Relaxed structures from a DFT study of an adlayer of CH3O on Si-terminated TiSi(210) (axes b < c < a)

They can include metastable forms and reference structures, such as a clean host or a free molecule. Learned potentials proposed many of the starting structures, and made any amorphous part.

A slab (C8H24O8Si32Ti32), relaxed in rev-vdW-DF2 with the first 36 atoms held:
104
Lattice="10.9641 0 0 -4.5495 8.8918 0 0 0 27.5" pbc="T T F"
Si -0.157 1.901 6
Si 4.657 3.206 6
Si -2.432 6.347 6
Si 2.382 7.652 6
Ti 2.087 3.151 6.142
Ti 6.984 4.295 6.142
Ti -0.188 7.597 6.142
Ti 4.709 8.741 6.142
Ti 1.447 0.019 6.636
Ti 6.344 1.162 6.636
Ti -0.828 4.465 6.636
Ti 4.069 5.608 6.636
Si 3.774 1.107 6.778
Si 8.588 2.413 6.778
Si 1.499 5.553 6.778
Si 6.313 6.859 6.778
Si 8.401 0.67 8.426
Si 2.251 1.975 8.426
Si 6.126 5.116 8.426
Si -0.024 6.421 8.426
Ti -0.319 1.92 8.568
Ti 4.578 3.064 8.568
Ti -2.594 6.366 8.568
Ti 2.303 7.51 8.568
Ti 7.73 3.234 9.062
Ti 1.663 4.377 9.062
Ti 5.455 7.68 9.062
Ti -0.612 8.823 9.062
Si 6.182 1.181 9.204
Si -0.907 4.322 9.204
Si 3.907 5.627 9.204
Si -3.182 8.768 9.204
Si -0.155 0.744 10.852
Si 3.72 3.885 10.852
Si -2.43 5.19 10.852
Si 1.445 8.331 10.852
Ti 8.233 0.685 10.999
Ti 2.174 1.841 10.967
Ti 5.98 5.123 11.014
Ti -0.124 6.304 11.041
Ti 5.33 1.998 11.449
Ti -3.002 7.597 11.457
Ti -0.754 3.138 11.567
Si 1.488 4.395 11.63
Si 5.372 7.548 11.639
Si 7.657 3.091 11.678
Ti 3.046 6.433 11.719
Si -0.771 8.844 11.675
Si 1.302 2.661 13.28
Si 6.065 3.826 13.31
Ti 3.546 3.88 13.329
Ti 1.274 8.338 13.341
Si 3.857 8.456 13.331
Ti -0.295 0.685 13.354
Ti 8.293 5.108 13.441
Si -1.027 7.151 13.458
Ti 0.792 5.294 13.893
Ti 5.722 6.365 13.9
Si -3.227 7.817 13.99
Ti 2.909 0.851 14.119
Si 5.206 1.821 14.084
Ti 7.803 1.923 14.193
Si -0.932 3.412 14.267
Si 3.175 6.341 14.361
O -0.877 1.817 15.083
O 2.647 4.728 15.051
O 1.65 7.016 15.062
O 7.142 5.539 15.168
O -0.115 4.312 15.611
O 4.385 6.48 15.633
O 2.821 0.834 15.96
O 7.599 1.786 16.057
H 5.89 4.196 16.161
H 2.654 3.084 16.306
C 6.778 4.829 16.338
H 4.143 8.439 16.329
H 0.004 0.555 16.45
C -0.398 1.573 16.421
C 2.771 4.174 16.38
H -1.529 5.659 16.376
C 1.278 7.437 16.392
H 0.186 7.545 16.403
H 7.604 4.178 16.64
H 1.745 8.404 16.594
H 0.402 2.287 16.654
C -0.836 4.868 16.713
C 4.505 7.455 16.67
H 3.768 4.421 16.768
H 5.721 1.677 16.941
H 5.566 7.538 16.945
H 1.993 4.594 17.033
H 9.722 1.679 17.12
H 1.603 6.693 17.133
C 2.642 0.291 17.221
C 6.8 1.759 17.195
H -1.404 4.076 17.225
H 6.555 5.542 17.153
H -2.437 8.207 17.165
H -0.118 5.295 17.429
H 3.93 7.126 17.553
H 3.614 0.127 17.727
H 7.075 0.906 17.849
H 6.933 2.674 17.804
H 2.046 0.966 17.868

A slab (C8H24O8Si32Ti32), relaxed in rev-vdW-DF2 with the first 36 atoms held:
104
Lattice="10.9641 0 0 -4.5495 8.8918 0 0 0 27.5" pbc="T T F"
Si -0.157 1.901 6
Si 4.657 3.206 6
Si -2.432 6.347 6
Si 2.382 7.652 6
Ti 2.087 3.151 6.142
Ti 6.984 4.295 6.142
Ti -0.188 7.597 6.142
Ti 4.709 8.741 6.142
Ti 1.447 0.019 6.636
Ti 6.344 1.162 6.636
Ti -0.828 4.465 6.636
Ti 4.069 5.608 6.636
Si 3.774 1.107 6.778
Si 8.588 2.413 6.778
Si 1.499 5.553 6.778
Si 6.313 6.859 6.778
Si 8.401 0.67 8.426
Si 2.251 1.975 8.426
Si 6.126 5.116 8.426
Si -0.024 6.421 8.426
Ti -0.319 1.92 8.568
Ti 4.578 3.064 8.568
Ti -2.594 6.366 8.568
Ti 2.303 7.51 8.568
Ti 7.73 3.234 9.062
Ti 1.663 4.377 9.062
Ti 5.455 7.68 9.062
Ti -0.612 8.823 9.062
Si 6.182 1.181 9.204
Si -0.907 4.322 9.204
Si 3.907 5.627 9.204
Si -3.182 8.768 9.204
Si -0.155 0.744 10.852
Si 3.72 3.885 10.852
Si -2.43 5.19 10.852
Si 1.445 8.331 10.852
Ti 8.24 0.687 10.971
Ti 2.166 1.846 10.984
Ti 5.982 5.115 11.015
Ti -0.119 6.294 11.027
Ti 5.327 1.994 11.449
Ti -0.732 3.145 11.423
Ti -2.984 7.59 11.437
Si 5.387 7.545 11.638
Si 7.666 3.082 11.663
Si 1.485 4.396 11.681
Ti 3.043 6.422 11.749
Si -0.773 8.844 11.674
Si 1.244 2.676 13.345
Si 6.058 3.82 13.289
Ti 3.538 3.865 13.347
Si 3.881 8.456 13.279
Si -0.983 7.129 13.435
Ti 1.299 8.356 13.359
Ti 8.308 5.085 13.46
Ti -0.281 0.649 13.648
Si -1.029 3.261 13.939
Ti 5.747 6.342 13.884
Si -3.157 7.719 13.967
Ti 2.899 0.83 14.119
Si 5.182 1.826 14.092
Ti 0.634 5.199 14.125
Ti 7.76 1.887 14.152
Si 3.181 6.34 14.395
O 2.685 4.752 15.092
O 1.806 7.184 15.094
O 7.122 5.441 15.155
O -0.333 0.914 15.454
O 4.457 6.489 15.594
O 2.859 0.854 15.941
O 0.165 5.226 15.934
O 7.745 1.763 15.983
H 6.009 3.971 16.131
C 6.764 4.752 16.338
H 4.22 8.43 16.334
H 2.744 3.14 16.368
C 2.859 4.229 16.431
C 1.436 7.593 16.428
H 0.343 7.64 16.462
H 0.621 2.308 16.623
C 4.62 7.454 16.643
H 1.863 8.584 16.602
C -0.087 1.462 16.701
H -1.642 5.928 16.654
H 7.653 4.276 16.762
H 3.866 4.487 16.781
H 5.694 7.569 16.841
H -1.344 4.174 16.86
C -0.861 5.17 16.866
H 9.939 1.832 17.149
H 2.083 4.658 17.078
H 6.352 5.462 17.075
H 1.796 6.868 17.17
C 3.151 0.669 17.283
C 7.358 1.773 17.316
H 0.349 0.7 17.375
H 6.259 1.89 17.411
H 4.226 0.85 17.481
H 4.109 7.088 17.55
H -1.643 8.528 17.601
H 7.653 0.837 17.827
H 2.568 1.365 17.916
H 7.836 2.604 17.868
H -0.466 5.354 17.888

A slab (C8H24O8Si32Ti32), relaxed in rev-vdW-DF2 with the first 36 atoms held:
104
Lattice="10.9641 0 0 -4.5495 8.8918 0 0 0 27.5" pbc="T T F"
Si -0.157 1.901 6
Si 4.657 3.206 6
Si -2.432 6.347 6
Si 2.382 7.652 6
Ti 2.087 3.151 6.142
Ti 6.984 4.295 6.142
Ti -0.188 7.597 6.142
Ti 4.709 8.741 6.142
Ti 1.447 0.019 6.636
Ti 6.344 1.162 6.636
Ti -0.828 4.465 6.636
Ti 4.069 5.608 6.636
Si 3.774 1.107 6.778
Si 8.588 2.413 6.778
Si 1.499 5.553 6.778
Si 6.313 6.859 6.778
Si 8.401 0.67 8.426
Si 2.251 1.975 8.426
Si 6.126 5.116 8.426
Si -0.024 6.421 8.426
Ti -0.319 1.92 8.568
Ti 4.578 3.064 8.568
Ti -2.594 6.366 8.568
Ti 2.303 7.51 8.568
Ti 7.73 3.234 9.062
Ti 1.663 4.377 9.062
Ti 5.455 7.68 9.062
Ti -0.612 8.823 9.062
Si 6.182 1.181 9.204
Si -0.907 4.322 9.204
Si 3.907 5.627 9.204
Si -3.182 8.768 9.204
Si -0.155 0.744 10.852
Si 3.72 3.885 10.852
Si -2.43 5.19 10.852
Si 1.445 8.331 10.852
Ti 8.235 0.687 10.991
Ti 2.181 1.831 10.961
Ti 5.978 5.127 11.015
Ti -0.119 6.292 11.027
Ti -2.994 7.592 11.435
Ti 5.321 1.99 11.452
Ti -0.749 3.15 11.49
Si 1.488 4.379 11.618
Si 7.655 3.091 11.674
Ti 3.05 6.424 11.722
Si 5.381 7.553 11.658
Si -0.774 8.833 11.667
Si 1.276 2.614 13.248
Ti 3.517 3.844 13.322
Si 6.037 3.825 13.297
Ti 1.27 8.316 13.341
Si 3.852 8.462 13.331
Ti 8.258 5.11 13.444
Si -1.009 7.111 13.43
Ti -0.294 0.662 13.679
Ti 0.758 5.228 13.876
Ti 5.712 6.342 13.915
Si -3.184 7.727 13.974
Ti 2.914 0.817 14.104
Si 5.201 1.809 14.092
Si -1.014 3.352 14.118
Ti 7.774 1.932 14.173
Si 3.14 6.34 14.348
O 2.616 4.719 15.017
O 1.612 7.003 15.075
O 7.083 5.466 15.198
O -0.369 0.952 15.486
O -0.079 4.026 15.503
O 4.349 6.451 15.615
O 2.898 0.87 15.934
O 7.786 1.794 16.005
H 6.045 3.903 16.113
H 2.276 3.181 16.335
C 2.743 4.172 16.345
H 4.133 8.415 16.293
C 6.708 4.754 16.363
H -1.457 5.36 16.358
H 0.098 7.504 16.372
C 1.196 7.464 16.38
H 1.596 8.472 16.545
H 3.811 4.089 16.59
C -0.769 4.546 16.644
C 4.457 7.428 16.655
C 0.002 1.095 16.808
H 0.599 2.013 16.948
H 7.6 4.361 16.862
H 5.511 7.493 16.957
H 0.618 0.233 17.131
H -1.333 3.736 17.132
H 2.242 4.825 17.073
H 6.176 5.423 17.059
H 1.548 6.778 17.164
C 3.309 0.861 17.253
H 4.376 1.15 17.338
C 7.38 1.752 17.328
H 6.294 1.959 17.42
H -0.021 4.934 17.353
H 10.073 1.159 17.459
H 3.851 7.109 17.521
H -1.365 8.747 17.703
H 7.577 0.759 17.779
H 2.717 1.569 17.866
H 7.918 2.5 17.942

A slab (C9H27O9Si32Ti32), relaxed in rev-vdW-DF2 with the first 36 atoms held:
109
Lattice="10.9641 0 0 -4.5495 8.8918 0 0 0 27.5" pbc="T T F"
Si -0.157 1.901 6
Si 4.657 3.206 6
Si -2.432 6.347 6
Si 2.382 7.652 6
Ti 2.087 3.151 6.142
Ti 6.984 4.295 6.142
Ti -0.188 7.597 6.142
Ti 4.709 8.741 6.142
Ti 1.447 0.019 6.636
Ti 6.344 1.162 6.636
Ti -0.828 4.465 6.636
Ti 4.069 5.608 6.636
Si 3.774 1.107 6.778
Si 8.588 2.413 6.778
Si 1.499 5.553 6.778
Si 6.313 6.859 6.778
Si 8.401 0.67 8.426
Si 2.251 1.975 8.426
Si 6.126 5.116 8.426
Si -0.024 6.421 8.426
Ti -0.319 1.92 8.568
Ti 4.578 3.064 8.568
Ti -2.594 6.366 8.568
Ti 2.303 7.51 8.568
Ti 7.73 3.234 9.062
Ti 1.663 4.377 9.062
Ti 5.455 7.68 9.062
Ti -0.612 8.823 9.062
Si 6.182 1.181 9.204
Si -0.907 4.322 9.204
Si 3.907 5.627 9.204
Si -3.182 8.768 9.204
Si -0.155 0.744 10.852
Si 3.72 3.885 10.852
Si -2.43 5.19 10.852
Si 1.445 8.331 10.852
Ti 8.238 0.692 10.959
Ti 2.162 1.847 11.004
Ti 5.982 5.122 11.01
Ti -0.128 6.299 11.034
Ti 5.323 1.99 11.44
Ti -0.726 3.147 11.44
Ti -3.005 7.579 11.514
Si 7.675 3.077 11.643
Si 5.38 7.549 11.617
Si 1.488 4.409 11.698
Ti 3.04 6.431 11.743
Si -0.786 8.841 11.684
Si 6.085 3.827 13.24
Ti 3.573 3.874 13.331
Si 3.894 8.477 13.258
Si 1.266 2.697 13.368
Ti 8.345 5.078 13.399
Ti 1.316 8.367 13.353
Si -0.978 7.142 13.468
Ti -0.255 0.651 13.568
Ti 5.731 6.342 13.834
Si -0.993 3.294 13.968
Ti 2.991 0.915 14.088
Si 5.256 1.861 14.085
Ti 7.813 1.897 14.127
Ti 0.655 5.21 14.198
Si -3.112 7.766 14.286
Si 3.186 6.399 14.361
O 2.736 4.805 15.042
O 7.064 5.322 15.004
O 1.817 7.219 15.113
O -0.302 0.85 15.38
O 4.478 6.514 15.552
O 3.047 1.026 15.92
O 7.833 1.765 15.959
O 0.294 5.167 16.038
O -3.234 7.642 15.976
H 6.129 3.824 16.088
C 6.795 4.693 16.242
H -1.89 6.098 16.331
H 4.204 8.43 16.331
C 2.937 4.349 16.393
C 1.457 7.704 16.423
H 0.73 2.215 16.5
H 2.386 3.411 16.498
H 0.363 7.714 16.461
H 1.851 8.719 16.529
C 0.061 1.347 16.622
H 4.009 4.186 16.552
C 4.613 7.455 16.631
H 7.737 4.343 16.682
C -2.301 6.996 16.808
H 5.682 7.576 16.844
H 6.312 5.406 16.928
H -1.462 7.667 17.044
H 4.421 2.009 17.093
H -1.119 4.051 17.056
H 2.551 5.092 17.102
H 0.597 0.57 17.193
C 3.57 1.303 17.173
H -0.836 1.666 17.178
C -0.208 4.661 17.224
H 1.842 7.042 17.208
C 7.588 1.813 17.323
H 6.513 1.987 17.533
H 4.085 7.061 17.515
H 3.941 0.391 17.675
H 0.53 4.013 17.737
H 7.88 0.867 17.818
H 2.803 1.749 17.837
H 8.162 2.626 17.808
H -2.799 6.717 17.753
H -0.461 5.48 17.927

A slab (C9H27O9Si32Ti32), relaxed in rev-vdW-DF2 with the first 36 atoms held:
109
Lattice="10.9641 0 0 -4.5495 8.8918 0 0 0 27.5" pbc="T T F"
Si -0.157 1.901 6
Si 4.657 3.206 6
Si -2.432 6.347 6
Si 2.382 7.652 6
Ti 2.087 3.151 6.142
Ti 6.984 4.295 6.142
Ti -0.188 7.597 6.142
Ti 4.709 8.741 6.142
Ti 1.447 0.019 6.636
Ti 6.344 1.162 6.636
Ti -0.828 4.465 6.636
Ti 4.069 5.608 6.636
Si 3.774 1.107 6.778
Si 8.588 2.413 6.778
Si 1.499 5.553 6.778
Si 6.313 6.859 6.778
Si 8.401 0.67 8.426
Si 2.251 1.975 8.426
Si 6.126 5.116 8.426
Si -0.024 6.421 8.426
Ti -0.319 1.92 8.568
Ti 4.578 3.064 8.568
Ti -2.594 6.366 8.568
Ti 2.303 7.51 8.568
Ti 7.73 3.234 9.062
Ti 1.663 4.377 9.062
Ti 5.455 7.68 9.062
Ti -0.612 8.823 9.062
Si 6.182 1.181 9.204
Si -0.907 4.322 9.204
Si 3.907 5.627 9.204
Si -3.182 8.768 9.204
Si -0.155 0.744 10.852
Si 3.72 3.885 10.852
Si -2.43 5.19 10.852
Si 1.445 8.331 10.852
Ti 8.241 0.667 11.007
Ti 2.176 1.82 10.982
Ti 5.966 5.128 10.968
Ti -0.095 6.285 11.021
Ti -3.029 7.598 11.436
Ti 5.324 1.99 11.463
Ti 3.042 6.452 11.493
Si 7.631 3.085 11.61
Ti -0.756 3.158 11.723
Si 1.533 4.383 11.665
Si 5.367 7.521 11.655
Si -0.772 8.847 11.669
Si 6.051 3.913 13.241
Ti -0.259 0.616 13.327
Si 1.39 2.611 13.329
Ti 8.371 5.044 13.316
Si -1.119 7.097 13.27
Si 3.848 8.361 13.345
Ti 1.213 8.183 13.417
Ti 3.55 3.897 13.802
Ti 7.886 1.971 13.851
Ti 0.726 5.332 13.891
Si 5.319 1.695 14.125
Ti 5.648 6.291 14.062
Si -3.227 7.618 14.065
Ti 2.924 0.729 14.175
Si -0.781 3.232 14.318
Si 3.059 6.355 14.357
O 8.576 3.767 14.986
O 9.814 1.605 15.068
O 0.681 6.925 15.126
O 6.454 2.005 15.493
O 3.681 3.766 15.623
O 0.032 4.123 15.587
O 5.841 6.13 15.891
O 3.22 7.133 15.895
O 2.817 0.819 16.01
H -1.134 7.311 16.056
H 1.4 2.692 16.242
H 4.85 8.851 16.227
H 7.03 0.16 16.311
C 9.96 0.9 16.326
C -0.091 7.05 16.308
H 7.173 4.144 16.434
C 8.263 4.105 16.35
H 0.06 0.686 16.492
C 6.544 1.102 16.606
C 0.802 3.527 16.635
H -2.257 5.082 16.581
C 4.186 3.494 16.885
H -0.095 6.098 16.862
H 0.334 7.837 16.945
H 5.538 0.883 16.994
H 4.352 2.415 17.003
H 8.673 3.343 17.028
H 5.141 4.023 17.041
H 1.485 4.281 17.039
H 7.372 6.971 16.969
C 6.35 6.562 17.103
H 9.555 1.498 17.155
C 3.02 6.6 17.181
H 2.087 6.022 17.259
C 2.591 0.581 17.357
H 7.123 1.602 17.399
H 0.125 3.186 17.436
H 3.859 5.958 17.481
H 5.722 7.356 17.549
H -2.534 8.539 17.506
H 3.476 3.812 17.674
H 2.024 1.409 17.823
H 6.404 5.734 17.84
H 3.541 0.48 17.917
H 2.951 7.441 17.898

A slab (C9H27O9Si32Ti32), relaxed in rev-vdW-DF2 with the first 36 atoms held:
109
Lattice="10.9641 0 0 -4.5495 8.8918 0 0 0 27.5" pbc="T T F"
Si -0.157 1.901 6
Si 4.657 3.206 6
Si -2.432 6.347 6
Si 2.382 7.652 6
Ti 2.087 3.151 6.142
Ti 6.984 4.295 6.142
Ti -0.188 7.597 6.142
Ti 4.709 8.741 6.142
Ti 1.447 0.019 6.636
Ti 6.344 1.162 6.636
Ti -0.828 4.465 6.636
Ti 4.069 5.608 6.636
Si 3.774 1.107 6.778
Si 8.588 2.413 6.778
Si 1.499 5.553 6.778
Si 6.313 6.859 6.778
Si 8.401 0.67 8.426
Si 2.251 1.975 8.426
Si 6.126 5.116 8.426
Si -0.024 6.421 8.426
Ti -0.319 1.92 8.568
Ti 4.578 3.064 8.568
Ti -2.594 6.366 8.568
Ti 2.303 7.51 8.568
Ti 7.73 3.234 9.062
Ti 1.663 4.377 9.062
Ti 5.455 7.68 9.062
Ti -0.612 8.823 9.062
Si 6.182 1.181 9.204
Si -0.907 4.322 9.204
Si 3.907 5.627 9.204
Si -3.182 8.768 9.204
Si -0.155 0.744 10.852
Si 3.72 3.885 10.852
Si -2.43 5.19 10.852
Si 1.445 8.331 10.852
Ti 8.238 0.692 10.959
Ti 2.161 1.848 11.003
Ti 5.982 5.123 11.009
Ti -0.128 6.3 11.034
Ti 5.323 1.99 11.44
Ti -0.726 3.146 11.44
Ti -3.006 7.578 11.515
Si 7.675 3.078 11.644
Si 5.381 7.55 11.616
Si 1.488 4.41 11.697
Ti 3.04 6.433 11.742
Si -0.788 8.841 11.684
Si 6.085 3.828 13.241
Ti 3.571 3.876 13.333
Si 3.895 8.479 13.26
Si 1.265 2.699 13.367
Ti 8.347 5.08 13.399
Ti 1.316 8.367 13.35
Si -0.987 7.15 13.468
Ti -0.249 0.645 13.578
Ti 5.729 6.345 13.825
Si -0.99 3.296 13.967
Ti 2.989 0.915 14.085
Si 5.255 1.86 14.081
Ti 7.813 1.901 14.13
Ti 0.651 5.225 14.186
Si -3.112 7.763 14.325
Si 3.186 6.398 14.36
O 2.72 4.808 15.043
O 7.073 5.34 14.999
O 1.815 7.219 15.107
O -0.302 0.862 15.387
O 4.476 6.511 15.55
O 3.059 1.032 15.919
O 7.835 1.777 15.963
O 0.259 5.207 16.02
O -3.23 7.64 16.01
H 6.125 3.846 16.078
C 6.799 4.709 16.234
H 4.22 8.432 16.324
C 2.909 4.358 16.398
H -1.318 6.944 16.447
C 1.473 7.729 16.414
H 0.386 7.849 16.429
H 0.783 2.163 16.534
H 2.377 3.407 16.494
H 1.958 8.703 16.536
C 0.059 1.337 16.638
H 3.982 4.22 16.576
C 4.608 7.451 16.631
H 7.738 4.346 16.668
H -1.195 4.065 16.942
H 6.321 5.423 16.921
C -2.271 7.191 16.936
H 5.674 7.554 16.864
H 4.481 2.046 17.006
C 3.646 1.328 17.14
H 2.492 5.092 17.097
H 0.533 0.533 17.225
H -0.831 1.709 17.171
C -0.283 4.654 17.168
H 1.776 7.028 17.201
C 7.602 1.828 17.33
H -2.633 6.289 17.452
H 4.058 7.066 17.506
H 4.057 0.425 17.625
H 6.529 1.997 17.55
H 0.433 3.974 17.67
H -2.105 7.969 17.7
H 7.906 0.886 17.826
H 2.91 1.771 17.84
H 8.176 2.646 17.807
H -0.546 5.442 17.901

A slab (C9H27O9Si32Ti32), relaxed in rev-vdW-DF2 with the first 36 atoms held:
109
Lattice="10.9641 0 0 -4.5495 8.8918 0 0 0 27.5" pbc="T T F"
Si -0.157 1.901 6
Si 4.657 3.206 6
Si -2.432 6.347 6
Si 2.382 7.652 6
Ti 2.087 3.151 6.142
Ti 6.984 4.295 6.142
Ti -0.188 7.597 6.142
Ti 4.709 8.741 6.142
Ti 1.447 0.019 6.636
Ti 6.344 1.162 6.636
Ti -0.828 4.465 6.636
Ti 4.069 5.608 6.636
Si 3.774 1.107 6.778
Si 8.588 2.413 6.778
Si 1.499 5.553 6.778
Si 6.313 6.859 6.778
Si 8.401 0.67 8.426
Si 2.251 1.975 8.426
Si 6.126 5.116 8.426
Si -0.024 6.421 8.426
Ti -0.319 1.92 8.568
Ti 4.578 3.064 8.568
Ti -2.594 6.366 8.568
Ti 2.303 7.51 8.568
Ti 7.73 3.234 9.062
Ti 1.663 4.377 9.062
Ti 5.455 7.68 9.062
Ti -0.612 8.823 9.062
Si 6.182 1.181 9.204
Si -0.907 4.322 9.204
Si 3.907 5.627 9.204
Si -3.182 8.768 9.204
Si -0.155 0.744 10.852
Si 3.72 3.885 10.852
Si -2.43 5.19 10.852
Si 1.445 8.331 10.852
Ti 8.231 0.694 10.979
Ti 2.177 1.83 10.974
Ti 5.98 5.134 11.012
Ti -0.129 6.302 11.043
Ti 5.317 1.983 11.439
Ti -0.743 3.147 11.49
Ti -3.013 7.579 11.501
Si 1.491 4.391 11.615
Si 5.383 7.563 11.636
Si 7.66 3.086 11.661
Ti 3.049 6.434 11.718
Si -0.794 8.832 11.688
Si 1.288 2.637 13.246
Si 6.047 3.831 13.249
Ti 3.532 3.86 13.32
Ti 1.283 8.328 13.332
Si 3.868 8.487 13.308
Ti 8.286 5.114 13.392
Si -1.036 7.146 13.488
Ti -0.261 0.659 13.649
Ti 5.691 6.359 13.837
Ti 0.758 5.258 13.864
Ti 2.97 0.897 14.093
Si 5.248 1.838 14.073
Si -0.996 3.384 14.1
Ti 7.805 1.947 14.155
Si 3.141 6.386 14.325
Si -3.159 7.771 14.424
O 2.611 4.779 14.992
O 7.016 5.34 15.021
O 1.651 7.065 15.092
O -0.344 0.988 15.445
O -0.052 4.039 15.49
O 4.377 6.479 15.568
O 3.023 1.046 15.942
O 7.824 1.83 15.992
H 5.964 3.923 16.111
O -3.303 7.593 16.112
H -1.585 5.276 16.166
C 6.696 4.739 16.26
C 1.342 7.715 16.342
H 0.282 7.986 16.295
H 4.189 8.432 16.279
H 2.184 3.374 16.421
C 2.681 4.346 16.361
H 1.941 8.628 16.426
C -0.748 4.681 16.558
C 4.493 7.436 16.631
H 3.736 4.271 16.651
H 7.601 4.315 16.708
C -0.059 1.309 16.762
H 0.877 1.885 16.826
H 4.484 2.114 16.92
H 6.269 5.492 16.939
H -1.376 7.446 16.888
H 5.547 7.48 16.928
H 2.17 5.07 17.01
C 3.658 1.402 17.122
H -0.053 5.354 17.082
H -0.881 1.905 17.19
H 1.534 7.045 17.194
C -2.429 7.461 17.199
C 7.527 1.799 17.347
H -1.12 3.931 17.275
H 0.059 0.392 17.364
H 6.437 1.875 17.522
H 3.87 7.111 17.482
H 4.089 0.523 17.639
H -2.641 6.523 17.747
H 7.886 0.863 17.816
H 2.953 1.877 17.833
H 8.01 2.637 17.888
H -2.569 8.303 17.9

A slab (C10H30O10Si32Ti32), relaxed in rev-vdW-DF2 with the first 36 atoms held:
114
Lattice="10.9641 0 0 -4.5495 8.8918 0 0 0 27.5" pbc="T T F"
Si -0.157 1.901 6
Si 4.657 3.206 6
Si -2.432 6.347 6
Si 2.382 7.652 6
Ti 2.087 3.151 6.142
Ti 6.984 4.295 6.142
Ti -0.188 7.597 6.142
Ti 4.709 8.741 6.142
Ti 1.447 0.019 6.636
Ti 6.344 1.162 6.636
Ti -0.828 4.465 6.636
Ti 4.069 5.608 6.636
Si 3.774 1.107 6.778
Si 8.588 2.413 6.778
Si 1.499 5.553 6.778
Si 6.313 6.859 6.778
Si 8.401 0.67 8.426
Si 2.251 1.975 8.426
Si 6.126 5.116 8.426
Si -0.024 6.421 8.426
Ti -0.319 1.92 8.568
Ti 4.578 3.064 8.568
Ti -2.594 6.366 8.568
Ti 2.303 7.51 8.568
Ti 7.73 3.234 9.062
Ti 1.663 4.377 9.062
Ti 5.455 7.68 9.062
Ti -0.612 8.823 9.062
Si 6.182 1.181 9.204
Si -0.907 4.322 9.204
Si 3.907 5.627 9.204
Si -3.182 8.768 9.204
Si -0.155 0.744 10.852
Si 3.72 3.885 10.852
Si -2.43 5.19 10.852
Si 1.445 8.331 10.852
Ti 8.238 0.696 10.958
Ti 2.164 1.846 10.998
Ti 5.983 5.102 11.045
Ti -0.132 6.303 11.028
Ti 5.322 1.994 11.426
Ti -0.727 3.146 11.413
Ti -2.994 7.584 11.525
Si 5.385 7.543 11.592
Si 7.664 3.069 11.673
Si 1.488 4.422 11.687
Ti 3.045 6.435 11.728
Si -0.764 8.858 11.684
Si 3.912 8.467 13.233
Si 1.266 2.713 13.332
Si 6.062 3.692 13.323
Ti 3.58 3.864 13.334
Ti 8.349 5.082 13.366
Ti 1.321 8.477 13.401
Ti -0.238 0.653 13.524
Si -0.95 7.152 13.459
Ti 5.735 6.321 13.773
Si -0.992 3.303 13.922
Ti 3.009 0.934 14.028
Ti 7.878 1.866 14.152
Ti 0.656 5.201 14.203
Si 3.183 6.412 14.337
Si -3.1 7.766 14.273
Si 5.264 1.914 14.726
O 7.096 5.354 14.932
O 2.721 4.827 15.021
O 1.873 7.272 15.134
O -0.219 0.867 15.352
O 4.518 6.486 15.491
O 2.825 0.975 15.838
O 8.051 1.696 15.963
O 0.308 5.158 16.04
O -3.147 7.566 15.962
H 5.919 4.146 16.088
H 0.986 2.279 16.223
C 6.821 4.759 16.182
H -1.984 5.863 16.219
H 4.261 8.384 16.279
C 0.045 1.738 16.398
O 5.328 1.946 16.443
H 2.703 3.315 16.4
C 2.99 4.37 16.358
H -0.759 2.484 16.462
H 7.659 4.111 16.474
H 4.059 4.488 16.54
C 1.617 7.686 16.491
C -2.14 6.859 16.645
H -1.177 7.383 16.578
C 4.71 7.427 16.562
H 0.532 7.734 16.617
H 2.04 8.684 16.631
H 5.787 7.575 16.711
H 6.661 5.539 16.942
H 2.416 4.959 17.081
C 2.807 0.842 17.22
H 2.037 6.968 17.206
C 8.151 1.603 17.345
H -1.105 4.364 17.338
C -0.086 4.797 17.316
H 0.11 1.191 17.357
H 1.979 0.187 17.527
H 4.242 7.026 17.478
H 3.757 0.418 17.582
H 8.993 0.959 17.646
H 2.658 1.818 17.714
C 5.265 2.518 17.719
H -2.429 6.768 17.708
H 7.237 1.18 17.785
H 8.32 2.598 17.803
H 0.595 4.043 17.76
H 4.329 3.067 17.907
H 6.101 3.208 17.921
H -0.085 5.678 17.991
H 5.318 1.716 18.478
